Relaxed structures: Cd0.75Mg0.25S0.875Se0.125/Zn0.4375Cd0.5625S0.6875Te0.3125 on InP(001)

Each layer is strained to the substrate's lattice, and an alloy is one quasirandom cell.

A superlattice of the two layers (Cd32Mg5S35Se4Te9Zn11), relaxed in r2SCAN:
96
Lattice="8.3226 0 0 0 8.3226 0 0 0 34.7275" pbc="T T T"
Cd 0.047 4.243 0.616
Cd 4.046 4.351 0.644
Cd 8.287 8.285 0.78
Mg 4.136 8.12 0.886
Se 6.221 4.21 2.145
S 2.038 4.2 2.184
S 2.088 8.299 2.184
S 6.178 8.292 2.199
Cd 2.095 2.092 3.607
Cd 6.188 2.055 3.662
Cd 2.018 6.247 3.665
Cd 6.271 6.286 3.731
S 0 2.08 5.06
S 4.122 2.08 5.164
S 0.003 6.25 5.167
Se 4.125 6.243 5.222
Cd 0.019 0.037 6.562
Mg 4.135 0.077 6.557
Cd 0.012 4.132 6.555
Mg 4.138 4.083 6.556
S 6.173 0.019 7.885
S 6.17 4.142 7.895
S 2.144 4.202 7.956
S 2.144 8.275 7.95
Cd 2.122 2.073 9.333
Mg 2.117 6.243 9.312
Cd 6.188 6.244 9.322
Cd 6.201 2.078 9.355
S 0.056 6.239 10.626
S 0.007 2.075 10.704
S 4.157 2.028 10.842
S 4.089 6.293 10.771
Cd 0.048 4.176 12.096
Cd 0.022 8.299 12.113
Cd 4.13 4.178 12.194
Mg 4.163 8.306 12.166
S 2.133 0.009 13.514
S 6.216 0.014 13.493
S 2.048 4.138 13.642
Se 6.294 4.136 13.696
Cd 2.062 2.029 15.049
Cd 2.051 6.276 14.984
Cd 6.328 6.376 15.07
Cd 6.304 1.93 15.157
S 4.146 2.008 16.502
Se 4.163 6.259 16.516
S 0.059 6.42 16.546
S 0.067 1.907 16.634
Cd 0.013 4.201 17.809
Cd 4.232 4.062 17.953
Zn 0.15 8.273 17.975
Cd 4.011 0.038 18.1
S 1.93 8.194 19.516
Te 6.372 8.313 19.532
Te 2.074 4.281 19.647
Te 6.33 4.181 19.737
Cd 1.934 1.897 21.027
Zn 6.442 2.006 21.138
Zn 2.057 6.445 21.101
Zn 6.252 6.336 21.214
S 0.022 6.395 22.386
S 4.143 6.407 22.376
Te 4.266 2.005 22.534
S 8.246 1.938 22.558
Cd 8.306 4.21 23.718
Zn 8.298 8.273 23.789
Zn 4.196 8.156 23.924
Cd 4.211 4.394 23.955
S 2.04 8.295 24.967
S 6.307 8.177 25.085
S 2.02 4.146 25.203
S 6.35 4.276 25.346
Cd 2.052 1.984 26.529
Cd 1.902 6.297 26.505
Zn 6.443 6.325 26.49
Cd 6.292 1.971 26.559
S 4.155 1.988 27.948
Te 4.269 6.289 27.906
S 8.21 6.418 28.002
S 0.028 1.91 28.091
Cd 8.264 4.198 29.263
Cd 4.228 3.999 29.439
Zn 0.068 8.285 29.439
Cd 4.024 0.102 29.652
S 1.877 8.188 30.965
Te 6.37 0.033 31.11
Te 2.033 4.295 31.067
Te 6.301 4.184 31.243
Cd 1.864 1.914 32.444
Zn 2.027 6.44 32.561
Zn 6.424 2.065 32.705
Zn 6.215 6.325 32.727
S 0.014 6.325 33.881
S 4.081 6.401 33.863
Te 4.173 1.974 33.998
S 8.263 2.054 34.076
